Relaxed structures from a DFT study of Pd on Al's site in Al2O3 (R-3c)

They can include metastable forms and reference structures, such as a clean host or a free molecule. Learned potentials proposed many of the starting structures, and made any amorphous part.

A periodic cell (Al75O114Pd, net moment 1 μB), relaxed in DD-r2SCAN (32.2% exact exchange):
190
Lattice="4.7188 10.8976 -4.2966 7.0782 -9.5354 -4.2966 -11.797 -1.3622 -4.2966" pbc="T T T"
O -0.729 -1.476 -11.803
O 1.634 0.111 -11.815
O -0.913 1.362 -11.816
Al -0.002 -0.001 -10.978
Al 0.004 -2.724 -10.497
Al -2.357 1.363 -10.503
Al 2.358 1.362 -10.513
O -1.634 -5.336 -9.667
O -3.804 -4.084 -9.666
O 0.915 -4.087 -9.662
O -1.635 -2.834 -9.665
O 3.083 -2.834 -9.664
O -3.993 -1.251 -9.669
O 0.724 -1.25 -9.664
O 5.441 -1.252 -9.669
O -1.445 0.002 -9.665
O 3.274 0 -9.674
O -3.991 1.253 -9.666
O 0.723 1.252 -9.672
O 5.443 1.252 -9.678
O -1.635 2.836 -9.668
O 3.081 2.836 -9.68
O -3.801 4.085 -9.666
O 0.913 4.09 -9.676
O -1.637 5.339 -9.666
Al 4.721 2.729 -8.853
Al -4.722 -5.444 -8.828
Al 0.002 -5.447 -8.829
Al -2.357 -1.362 -8.83
Al 2.362 -1.359 -8.837
Al 7.077 -1.364 -8.831
Al -4.713 2.726 -8.829
Al 0.002 2.727 -8.843
Al -2.362 6.809 -8.828
Al -4.718 -8.17 -8.352
Al -2.359 -4.086 -8.356
Al 2.358 -4.084 -8.354
Al -4.71 0.006 -8.354
Al 0.001 0.003 -8.354
Al 4.724 -0.001 -8.364
Al 9.438 -0.001 -8.352
Al -2.358 4.089 -8.356
Al 2.366 4.094 -8.366
Al -4.731 8.168 -8.347
O 4.022 3.998 -7.566
O -0.916 -9.538 -7.525
O -3.082 -8.283 -7.525
O -5.444 -6.7 -7.516
O -0.723 -6.701 -7.524
O -3.274 -5.445 -7.521
O 1.446 -5.447 -7.52
O -5.444 -4.196 -7.518
O -0.722 -4.198 -7.521
O 3.992 -4.193 -7.517
O -3.078 -2.614 -7.519
O 1.633 -2.612 -7.52
O 6.354 -2.613 -7.519
O -5.609 -1.371 -7.52
O -0.912 -1.36 -7.519
O 3.805 -1.362 -7.522
O 8.522 -1.358 -7.517
O -3.078 -0.109 -7.518
O 1.643 -0.102 -7.522
O 6.356 -0.11 -7.52
O -5.427 1.48 -7.515
O -0.724 1.476 -7.52
O 4.009 1.478 -7.549
O 8.717 1.472 -7.517
O -3.266 2.727 -7.517
O 1.434 2.73 -7.546
O 6.177 2.722 -7.527
O -5.438 3.976 -7.517
O -0.724 3.983 -7.521
O 8.717 3.976 -7.519
O -7.797 5.555 -7.514
O -3.083 5.558 -7.517
O 1.637 5.556 -7.522
O -5.632 6.805 -7.503
O -0.918 6.811 -7.519
O -3.086 8.062 -7.521
Al -7.077 -6.811 -6.682
Al -2.361 -6.809 -6.69
Al 2.359 -6.809 -6.685
Al -4.711 -2.729 -6.682
Al -0.007 -2.727 -6.681
Al 4.719 -2.722 -6.682
Al 9.44 -2.716 -6.683
Al -7.057 1.389 -6.667
Al -2.357 1.361 -6.68
Al 2.377 1.393 -6.733
Al 7.085 1.358 -6.683
Al -4.718 5.447 -6.678
Al 0 5.456 -6.683
Al 4.72 5.454 -6.691
Al -2.36 9.535 -6.688
Al 2.358 -9.532 -6.208
Al -4.721 -5.449 -6.208
Al 0 -5.449 -6.209
Al 4.714 -5.443 -6.206
Al -7.072 -1.365 -6.188
Al -2.36 -1.364 -6.206
Al 2.348 -1.378 -6.22
Al 7.083 -1.363 -6.209
Al -9.444 2.738 -6.2
Al -4.707 2.728 -6.206
Al -0.017 2.746 -6.223
Al 4.754 2.744 -6.242
Al -2.361 6.81 -6.206
Al 2.358 6.815 -6.21
Al 7.077 6.799 -6.206
O 3.099 2.745 -5.53
O 3.085 -8.062 -5.371
O 0.921 -6.811 -5.384
O 5.627 -6.81 -5.368
O -1.64 -5.556 -5.381
O 3.082 -5.557 -5.37
O 7.793 -5.551 -5.357
O -8.716 -3.985 -5.369
O -3.999 -3.978 -5.372
O 0.721 -3.98 -5.371
O 5.438 -3.974 -5.369
O -6.165 -2.728 -5.368
O -1.45 -2.731 -5.378
O 3.27 -2.724 -5.37
O -8.723 -1.476 -5.377
O -3.995 -1.475 -5.368
O 0.718 -1.479 -5.373
O 5.45 -1.476 -5.37
O -6.345 0.112 -5.355
O -1.643 0.107 -5.368
O 3.14 0.091 -5.417
O 0.868 1.342 -5.407
O -8.522 1.364 -5.379
O -3.802 1.364 -5.368
O 5.638 1.369 -5.375
O -6.35 2.619 -5.372
O -1.639 2.619 -5.371
O -3.994 4.199 -5.369
O 0.718 4.201 -5.374
O 5.456 4.204 -5.379
O -1.448 5.451 -5.369
O 3.281 5.469 -5.375
O 0.72 6.702 -5.373
O 5.444 6.698 -5.367
O 3.073 8.279 -5.36
O 0.908 9.536 -5.37
Al 2.366 4.114 -4.552
Al 4.718 -8.175 -4.531
Al -2.363 -4.087 -4.537
Al 2.356 -4.089 -4.531
Al -9.441 -0.001 -4.546
Al -4.714 0 -4.53
Al -0.025 -0.033 -4.504
Al 4.761 -0.007 -4.524
Al -2.36 4.09 -4.531
Al 4.71 8.159 -4.52
Al 2.365 -6.811 -4.063
Al -4.723 -2.726 -4.059
Al -0.006 -2.731 -4.053
Al 4.715 -2.725 -4.057
Al -7.077 1.358 -4.055
Al -2.361 1.363 -4.057
Pd 2.367 1.364 -4.089
Al -0.001 5.449 -4.055
Al 4.726 5.448 -4.064
O 1.642 -5.347 -3.224
O -0.919 -4.088 -3.226
O 3.807 -4.088 -3.221
O 1.632 -2.864 -3.216
O -3.095 -2.844 -3.22
O -5.442 -1.254 -3.223
O -0.784 -1.288 -3.226
O 3.993 -1.246 -3.224
O 1.324 -0.175 -3.164
O -3.28 0.002 -3.219
O -0.728 1.246 -3.222
O -5.441 1.255 -3.221
O 4.108 1.255 -3.187
O -3.083 2.836 -3.222
O 1.591 2.933 -3.191
O -0.923 4.092 -3.217
O 3.806 4.082 -3.236
O 1.639 5.364 -3.227
Al -2.383 -1.371 -2.382
Al 2.355 -1.398 -2.369
Al -0.027 2.72 -2.371
Al -0.01 -0.035 -1.888
O -1.644 -0.115 -1.066
O 0.719 1.468 -1.081
O 0.902 -1.389 -1.03

A periodic cell (Al75O114Pd, charge -1, net moment 2 μB), relaxed in DD-r2SCAN (32.2% exact exchange):
190
Lattice="4.7188 10.8976 -4.2966 7.0782 -9.5354 -4.2966 -11.797 -1.3622 -4.2966" pbc="T T T"
O -0.727 -1.472 -11.814
O 1.631 0.109 -11.81
O -0.925 1.36 -11.816
Al 0 0.002 -10.975
Al -0.002 -2.726 -10.506
Al -2.364 1.359 -10.504
Al 2.358 1.369 -10.503
O -1.64 -5.332 -9.67
O -3.803 -4.084 -9.66
O 0.908 -4.09 -9.669
O -1.637 -2.834 -9.671
O 3.069 -2.845 -9.658
O -3.995 -1.253 -9.659
O 0.71 -1.258 -9.659
O -1.451 -0.001 -9.667
O -3.995 1.249 -9.66
O 0.706 1.256 -9.666
O -1.639 2.83 -9.666
O 3.078 2.85 -9.658
O -3.811 4.073 -9.676
O 0.907 4.095 -9.659
O -1.64 5.33 -9.67
O 5.453 -1.365 -9.539
O 3.167 0.045 -9.539
O 5.532 1.32 -9.539
Al -4.722 -5.444 -8.829
Al -0.004 -5.439 -8.83
Al -2.359 -1.364 -8.834
Al 2.342 -1.369 -8.807
Al 7.091 -1.373 -8.807
Al -4.723 2.72 -8.829
Al 0.001 2.724 -8.831
Al 4.72 2.741 -8.807
Al -2.385 6.784 -8.838
Al -4.743 -8.163 -8.353
Al -2.361 -4.087 -8.357
Al 2.36 -4.088 -8.357
Al -4.718 -0.002 -8.351
Al -0.002 0.003 -8.353
Al 4.718 0 -8.375
Al 9.437 0.002 -8.357
Al -2.358 4.061 -8.353
Al 2.356 4.086 -8.357
Al -4.747 8.162 -8.364
O -1.051 -9.34 -7.579
O -3.184 7.847 -7.579
O -3.154 -8.247 -7.509
O -5.457 -6.69 -7.52
O -0.727 -6.669 -7.526
O -3.278 -5.444 -7.518
O 1.447 -5.446 -7.517
O -5.443 -4.192 -7.513
O -0.724 -4.186 -7.522
O 3.997 -4.193 -7.517
O -3.078 -2.618 -7.529
O 1.632 -2.621 -7.513
O 6.376 -2.637 -7.477
O -5.634 -1.36 -7.512
O -0.914 -1.364 -7.519
O 3.793 -1.361 -7.488
O 8.53 -1.362 -7.513
O -3.076 -0.109 -7.525
O 1.605 -0.118 -7.477
O 6.358 -0.121 -7.488
O -5.447 1.469 -7.513
O -0.726 1.473 -7.517
O 4.002 1.481 -7.488
O 8.709 1.472 -7.517
O -3.277 2.707 -7.52
O 1.447 2.72 -7.517
O 6.172 2.754 -7.477
O -5.445 3.97 -7.518
O -0.717 3.969 -7.519
O 3.991 3.982 -7.513
O 8.716 3.977 -7.517
O -3.08 5.479 -7.509
O -7.812 5.553 -7.522
O 1.636 5.555 -7.517
O -5.66 6.792 -7.526
O -0.912 6.808 -7.513
Al -7.085 -6.81 -6.68
Al -2.366 -6.814 -6.688
Al 2.36 -6.814 -6.679
Al -4.712 -2.716 -6.682
Al 0.002 -2.724 -6.681
Al 4.72 -2.719 -6.68
Al 9.435 -2.722 -6.681
Al -7.09 1.365 -6.682
Al -2.358 1.356 -6.68
Al 2.362 1.357 -6.68
Al 7.071 1.361 -6.68
Al -4.715 5.445 -6.688
Al -0.004 5.448 -6.679
Al 4.716 5.446 -6.681
Pd -2.36 9.535 -6.743
Al 2.365 -9.539 -6.206
Al -4.723 -5.448 -6.207
Al -0.002 -5.448 -6.21
Al 4.717 -5.444 -6.208
Al -7.079 -1.362 -6.183
Al -2.345 -1.363 -6.219
Al 2.362 -1.359 -6.196
Al 7.073 -1.361 -6.196
Al -9.446 2.738 -6.219
Al -4.72 2.721 -6.207
Al 0.003 2.723 -6.208
Al 4.719 2.72 -6.196
Al -2.367 6.807 -6.206
Al 2.36 6.811 -6.21
Al 7.069 6.798 -6.219
O 3.092 -8.052 -5.369
O 0.914 -6.798 -5.362
O 5.628 -6.808 -5.369
O -1.638 -5.554 -5.373
O 3.082 -5.555 -5.371
O 7.791 -5.548 -5.379
O -8.733 -4.001 -5.416
O -3.99 -3.98 -5.371
O 0.722 -3.978 -5.374
O 5.437 -3.977 -5.363
O -6.163 -2.728 -5.358
O -1.439 -2.726 -5.374
O 3.27 -2.726 -5.362
O -8.72 -1.474 -5.358
O -3.967 -1.475 -5.416
O 0.723 -1.476 -5.363
O 5.44 -1.474 -5.355
O -6.355 0.114 -5.358
O -1.624 0.112 -5.379
O 3.08 0.112 -5.355
O -8.538 1.389 -5.416
O -3.797 1.364 -5.373
O 0.914 1.365 -5.363
O 5.633 1.362 -5.355
O -6.357 2.622 -5.371
O -1.633 2.615 -5.369
O 3.081 2.616 -5.362
O -4.002 4.188 -5.362
O 0.725 4.194 -5.371
O 5.437 4.197 -5.363
O -1.443 5.433 -5.369
O 3.271 5.449 -5.374
O 0.733 6.693 -5.362
O 5.436 6.695 -5.374
O 3.086 8.281 -5.373
O 0.928 9.53 -5.361
Al 4.717 -8.175 -4.534
Al -2.35 -4.089 -4.534
Al 2.356 -4.087 -4.537
Al -9.449 0.035 -4.541
Al -4.684 -0.008 -4.541
Al 0.004 -0.001 -4.533
Al 4.718 0 -4.52
Al -2.362 4.088 -4.534
Al 2.359 4.088 -4.537
Al 4.71 8.165 -4.534
Al 2.361 -6.812 -4.056
Al -4.696 -2.743 -4.068
Al -0.001 -2.725 -4.06
Al 4.716 -2.725 -4.054
Al -7.075 1.391 -4.068
Al -2.34 1.377 -4.056
Al 2.359 1.364 -4.054
Al -0.003 5.447 -4.056
Al 4.718 5.448 -4.06
O -5.205 -1.232 -3.283
O 1.634 -5.339 -3.223
O -0.905 -4.093 -3.226
O 3.801 -4.094 -3.229
O -3.054 -2.848 -3.229
O 1.629 -2.838 -3.233
O -0.718 -1.251 -3.221
O 3.997 -1.253 -3.215
O -3.207 0.043 -3.212
O 1.449 -0.002 -3.216
O -5.442 1.256 -3.217
O -0.707 1.258 -3.223
O 3.993 1.25 -3.215
O -3.08 2.844 -3.222
O 1.631 2.84 -3.229
O -0.915 4.084 -3.22
O 3.805 4.093 -3.233
O 1.636 5.34 -3.223
Al -2.36 -1.357 -2.391
Al 2.361 -1.373 -2.386
Al 0.003 2.729 -2.384
Al 0.002 0.002 -1.91
O 0.906 -1.367 -1.074
O -1.627 -0.11 -1.065
O 0.716 1.479 -1.076

A periodic cell (Al75O114Pd, charge +1), relaxed in r2SCAN:
190
Lattice="4.7594 10.9914 -4.332 7.1392 -9.6175 -4.332 -11.8986 -1.3739 -4.332" pbc="T T T"
O -0.73 -1.487 -11.914
O 1.649 0.113 -11.918
O -0.921 1.374 -11.914
Al -0.002 -0.002 -11.077
Al 0 -2.749 -10.588
Al -2.38 1.375 -10.587
Al 2.379 1.374 -10.596
O 0.726 -1.262 -9.752
O 5.489 1.26 -9.752
O 0.923 4.123 -9.752
O -1.647 -5.38 -9.744
O -3.836 -4.123 -9.747
O 0.922 -4.121 -9.745
O -1.651 -2.859 -9.747
O 3.109 -2.858 -9.746
O -4.031 -1.263 -9.747
O 5.487 -1.264 -9.746
O -1.459 0.001 -9.746
O 3.301 0.001 -9.749
O -4.03 1.262 -9.745
O 0.729 1.262 -9.749
O -1.651 2.858 -9.746
O 3.108 2.858 -9.749
O -3.836 4.119 -9.744
O -1.651 5.383 -9.745
Al -4.762 -5.492 -8.903
Al 0.003 -5.492 -8.9
Al -2.381 -1.376 -8.908
Al 2.377 -1.376 -8.924
Al 7.141 -1.374 -8.908
Al -4.755 2.749 -8.902
Al 4.761 2.746 -8.924
Al -0.001 2.75 -8.924
Al -2.378 6.864 -8.9
Al -4.76 -8.24 -8.412
Al -2.382 -4.122 -8.42
Al 2.377 -4.124 -8.423
Al -4.747 0.01 -8.42
Al -0.012 -0.004 -8.433
Al 4.768 -0.008 -8.433
Al 9.519 -0.002 -8.42
Al -2.381 4.124 -8.423
Al 2.382 4.133 -8.433
Al -4.763 8.241 -8.412
O -0.923 -9.619 -7.586
O -3.107 -8.355 -7.586
O -5.491 -6.758 -7.579
O -0.73 -6.76 -7.582
O -3.303 -5.495 -7.582
O 1.456 -5.496 -7.579
O -5.491 -4.233 -7.579
O -0.732 -4.236 -7.58
O 4.025 -4.229 -7.578
O -3.109 -2.637 -7.581
O 1.642 -2.639 -7.583
O 6.407 -2.634 -7.581
O -5.669 -1.374 -7.578
O -0.924 -1.374 -7.582
O 3.832 -1.369 -7.573
O 8.596 -1.374 -7.581
O -3.106 -0.11 -7.581
O 1.646 -0.119 -7.594
O 6.411 -0.113 -7.582
O -5.481 1.491 -7.577
O -0.723 1.487 -7.573
O 4.038 1.485 -7.594
O 8.793 1.484 -7.58
O -3.296 2.75 -7.578
O 6.223 2.742 -7.583
O 1.453 2.755 -7.594
O -5.486 4.01 -7.578
O -0.728 4.018 -7.583
O 4.028 4.003 -7.573
O 8.79 4.009 -7.579
O -7.868 5.605 -7.58
O -3.109 5.608 -7.579
O 1.651 5.608 -7.582
O -5.682 6.868 -7.579
O -0.923 6.873 -7.579
O -3.11 8.133 -7.582
Al 2.379 1.374 -6.849
Al -7.139 -6.871 -6.739
Al -2.381 -6.868 -6.745
Al 2.378 -6.87 -6.739
Al -4.753 -2.755 -6.736
Al -0.014 -2.754 -6.742
Al 4.761 -2.749 -6.738
Al 9.521 -2.739 -6.736
Al -7.119 1.409 -6.717
Al -2.382 1.373 -6.738
Al 7.151 1.365 -6.742
Al -4.759 5.496 -6.739
Al 0.001 5.51 -6.742
Al 4.759 5.498 -6.738
Al -2.378 9.617 -6.745
Al 2.38 -9.617 -6.256
Al -4.761 -5.496 -6.256
Al 0 -5.497 -6.255
Al 4.748 -5.49 -6.253
Al -2.387 -1.378 -6.261
Al 2.359 -1.417 -6.28
Al 7.145 -1.378 -6.261
Al -4.749 2.754 -6.253
Al -0.028 2.787 -6.28
Al 4.807 2.751 -6.28
Al -2.381 6.869 -6.255
Al 2.379 6.877 -6.261
Al 7.138 6.857 -6.253
Al -7.128 -1.385 -6.228
Al -9.516 2.763 -6.228
O 3.161 0.09 -5.466
O 0.876 1.338 -5.466
O 3.1 2.693 -5.466
O 3.107 -8.132 -5.413
O 0.92 -6.87 -5.414
O 5.675 -6.869 -5.414
O -1.65 -5.608 -5.414
O 3.105 -5.608 -5.412
O 7.864 -5.605 -5.409
O -8.788 -4.016 -5.414
O -4.031 -4.011 -5.415
O 0.728 -4.011 -5.413
O 5.485 -4.01 -5.412
O -6.216 -2.754 -5.412
O -1.459 -2.748 -5.415
O 3.298 -2.75 -5.413
O -8.791 -1.485 -5.426
O -4.032 -1.487 -5.415
O 0.727 -1.486 -5.416
O 5.497 -1.493 -5.416
O -6.407 0.113 -5.409
O -1.663 0.107 -5.416
O -8.598 1.373 -5.426
O -3.836 1.376 -5.412
O 5.682 1.373 -5.416
O -6.407 2.641 -5.414
O -1.651 2.64 -5.413
O -4.03 4.236 -5.412
O 0.729 4.234 -5.416
O 5.491 4.231 -5.413
O -1.459 5.496 -5.413
O 3.303 5.508 -5.416
O 0.729 6.758 -5.415
O 5.489 6.755 -5.412
O 3.108 8.357 -5.415
O 0.92 9.617 -5.415
Al 4.754 -8.243 -4.568
Al -2.382 -4.12 -4.576
Al 2.378 -4.127 -4.57
Al -9.519 0 -4.579
Al -4.755 0 -4.571
Al -0.05 -0.042 -4.561
Al 4.82 -0.023 -4.561
Al -2.384 4.125 -4.57
Al 2.368 4.185 -4.561
Al 4.757 8.239 -4.571
Pd 2.379 1.374 -4.167
Al 2.382 -6.87 -4.091
Al 0.002 -2.764 -4.088
Al 4.758 -2.757 -4.088
Al -4.759 -2.747 -4.088
Al -7.137 1.372 -4.08
Al -2.388 1.379 -4.088
Al -0.016 5.501 -4.088
Al 4.767 5.499 -4.088
O 4.033 -1.255 -3.255
O -0.724 1.255 -3.255
O 3.828 4.12 -3.255
O 1.649 -5.391 -3.246
O -0.923 -4.126 -3.249
O 3.836 -4.124 -3.246
O -3.11 -2.86 -3.249
O 1.651 -2.869 -3.245
O -5.488 -1.263 -3.25
O -0.736 -1.274 -3.246
O 1.418 -0.08 -3.236
O -3.301 0.001 -3.247
O -5.488 1.263 -3.247
O 4.119 1.268 -3.236
O -3.11 2.861 -3.246
O 1.601 2.933 -3.237
O -0.931 4.126 -3.245
O 1.643 5.395 -3.246
Al -2.39 -1.377 -2.404
Al 2.399 -1.409 -2.385
Al -0.041 2.748 -2.385
Al -0.016 -0.005 -1.896
O 0.921 -1.379 -1.077
O -1.657 -0.11 -1.08
O 0.729 1.486 -1.094

A periodic cell (Al75O114Pd, net moment 1 μB), relaxed in r2SCAN:
190
Lattice="4.7594 10.9914 -4.332 7.1392 -9.6175 -4.332 -11.8986 -1.3739 -4.332" pbc="T T T"
O -0.735 -1.489 -11.9
O 1.648 0.113 -11.913
O -0.92 1.374 -11.914
Al -0.002 -0.001 -11.071
Al 0.004 -2.748 -10.581
Al -2.377 1.375 -10.587
Al 2.378 1.374 -10.598
O 3.302 0 -9.754
O 0.729 1.263 -9.752
O 5.49 1.263 -9.758
O 3.108 2.86 -9.761
O 0.921 4.125 -9.756
O -1.648 -5.381 -9.746
O -3.836 -4.119 -9.744
O 0.923 -4.122 -9.741
O -1.649 -2.859 -9.744
O 3.109 -2.858 -9.744
O -4.027 -1.261 -9.748
O 0.73 -1.261 -9.744
O 5.487 -1.263 -9.748
O -1.457 0.002 -9.744
O -4.025 1.264 -9.745
O -1.648 2.86 -9.748
O -3.833 4.12 -9.745
O -1.651 5.385 -9.745
Al -4.763 -5.49 -8.902
Al 0.002 -5.494 -8.903
Al -2.377 -1.373 -8.904
Al 2.382 -1.37 -8.913
Al 7.138 -1.375 -8.906
Al -4.753 2.749 -8.904
Al 0.003 2.751 -8.918
Al 4.761 2.752 -8.928
Al -2.383 6.867 -8.902
Al -4.759 -8.239 -8.418
Al -2.38 -4.121 -8.422
Al 2.378 -4.12 -8.421
Al -4.75 0.006 -8.42
Al 0.001 0.003 -8.421
Al 4.764 -0.001 -8.431
Al 9.519 -0.001 -8.419
Al -2.379 4.124 -8.422
Al 2.386 4.129 -8.433
Al -4.772 8.238 -8.413
O -0.924 -9.62 -7.588
O -3.108 -8.355 -7.588
O -5.491 -6.757 -7.577
O -0.729 -6.759 -7.586
O -3.303 -5.492 -7.582
O 1.459 -5.494 -7.582
O -5.491 -4.233 -7.579
O -0.729 -4.234 -7.583
O 4.026 -4.229 -7.578
O -3.105 -2.637 -7.581
O 1.646 -2.635 -7.582
O 6.409 -2.635 -7.581
O -5.656 -1.383 -7.582
O -0.92 -1.372 -7.581
O 3.838 -1.374 -7.584
O 8.595 -1.37 -7.578
O -3.105 -0.11 -7.58
O 1.657 -0.105 -7.586
O 6.411 -0.111 -7.582
O -5.473 1.493 -7.577
O -0.731 1.489 -7.582
O 4.044 1.491 -7.612
O 8.792 1.485 -7.579
O 6.23 2.745 -7.589
O -3.294 2.751 -7.579
O 1.446 2.754 -7.609
O -5.485 4.011 -7.579
O -0.731 4.018 -7.583
O 4.057 4.032 -7.629
O 8.792 4.01 -7.58
O -7.864 5.603 -7.576
O -3.11 5.607 -7.579
O 1.651 5.604 -7.583
O -5.68 6.863 -7.564
O -0.926 6.87 -7.58
O -3.113 8.132 -7.583
Al 2.398 1.404 -6.785
Al -7.139 -6.869 -6.739
Al -2.382 -6.868 -6.747
Al 2.38 -6.868 -6.741
Al -4.751 -2.753 -6.738
Al -0.008 -2.751 -6.738
Al 4.76 -2.746 -6.738
Al 9.522 -2.739 -6.739
Al -7.117 1.404 -6.723
Al -2.378 1.372 -6.736
Al 7.146 1.369 -6.74
Al -4.759 5.494 -6.735
Al 0 5.504 -6.74
Al 4.76 5.501 -6.748
Al -2.381 9.617 -6.745
Al 2.378 -9.614 -6.257
Al -4.762 -5.496 -6.257
Al 0 -5.496 -6.258
Al 4.754 -5.489 -6.254
Al -2.381 -1.375 -6.255
Al 2.366 -1.393 -6.271
Al 7.144 -1.375 -6.258
Al -4.747 2.752 -6.255
Al -0.018 2.773 -6.274
Al 4.798 2.767 -6.292
Al -2.381 6.869 -6.255
Al 2.379 6.873 -6.258
Al 7.137 6.857 -6.255
Al -7.132 -1.378 -6.235
Al -9.525 2.764 -6.247
O 3.126 2.773 -5.583
O 3.173 0.086 -5.473
O 0.868 1.35 -5.462
O 3.112 -8.132 -5.415
O 0.929 -6.87 -5.428
O 5.675 -6.868 -5.413
O -1.655 -5.604 -5.425
O 3.109 -5.606 -5.414
O 7.86 -5.598 -5.398
O -8.791 -4.019 -5.413
O -4.033 -4.012 -5.416
O 0.727 -4.015 -5.415
O 5.485 -4.007 -5.413
O -6.218 -2.751 -5.412
O -1.462 -2.755 -5.422
O 3.298 -2.748 -5.414
O -8.798 -1.489 -5.423
O -4.029 -1.488 -5.412
O 0.724 -1.493 -5.418
O 5.497 -1.489 -5.414
O -6.399 0.113 -5.397
O -1.657 0.108 -5.412
O -8.596 1.376 -5.425
O -3.835 1.376 -5.412
O 5.688 1.381 -5.42
O -6.404 2.641 -5.416
O -1.654 2.642 -5.415
O -4.029 4.236 -5.413
O 0.724 4.238 -5.418
O 5.503 4.24 -5.423
O -1.46 5.498 -5.413
O 3.309 5.515 -5.419
O 0.726 6.76 -5.417
O 5.491 6.755 -5.411
O 3.099 8.35 -5.404
O 0.916 9.618 -5.414
Al 4.758 -8.245 -4.57
Al -2.383 -4.122 -4.576
Al 2.376 -4.125 -4.57
Al -9.522 -0.001 -4.587
Al -4.754 0 -4.569
Al 4.8 -0.006 -4.564
Al -2.381 4.125 -4.57
Al 2.386 4.146 -4.592
Al 4.75 8.229 -4.559
Al -0.023 -0.032 -4.543
Al 2.385 -6.87 -4.095
Al -0.006 -2.755 -4.084
Al -4.764 -2.749 -4.09
Al 4.755 -2.748 -4.088
Al -7.137 1.37 -4.086
Al -2.381 1.375 -4.088
Pd 2.386 1.376 -4.115
Al -0.001 5.496 -4.087
Al 4.766 5.494 -4.096
O -0.927 -4.124 -3.252
O -0.791 -1.3 -3.253
O 4.027 -1.257 -3.251
O 3.839 4.118 -3.263
O 1.653 5.412 -3.254
O 1.656 -5.393 -3.25
O 3.84 -4.123 -3.247
O -3.122 -2.869 -3.246
O 1.646 -2.889 -3.242
O -5.489 -1.265 -3.249
O 1.329 -0.184 -3.19
O -3.308 0.002 -3.245
O -5.488 1.266 -3.247
O -0.734 1.256 -3.249
O 4.158 1.264 -3.212
O -3.11 2.861 -3.248
O 1.597 2.973 -3.216
O -0.932 4.127 -3.243
Al -2.404 -1.384 -2.404
Al 2.377 -1.411 -2.391
Al -0.03 2.743 -2.391
Al -0.011 -0.035 -1.899
O -1.659 -0.116 -1.075
O 0.725 1.482 -1.091
O 0.91 -1.401 -1.037
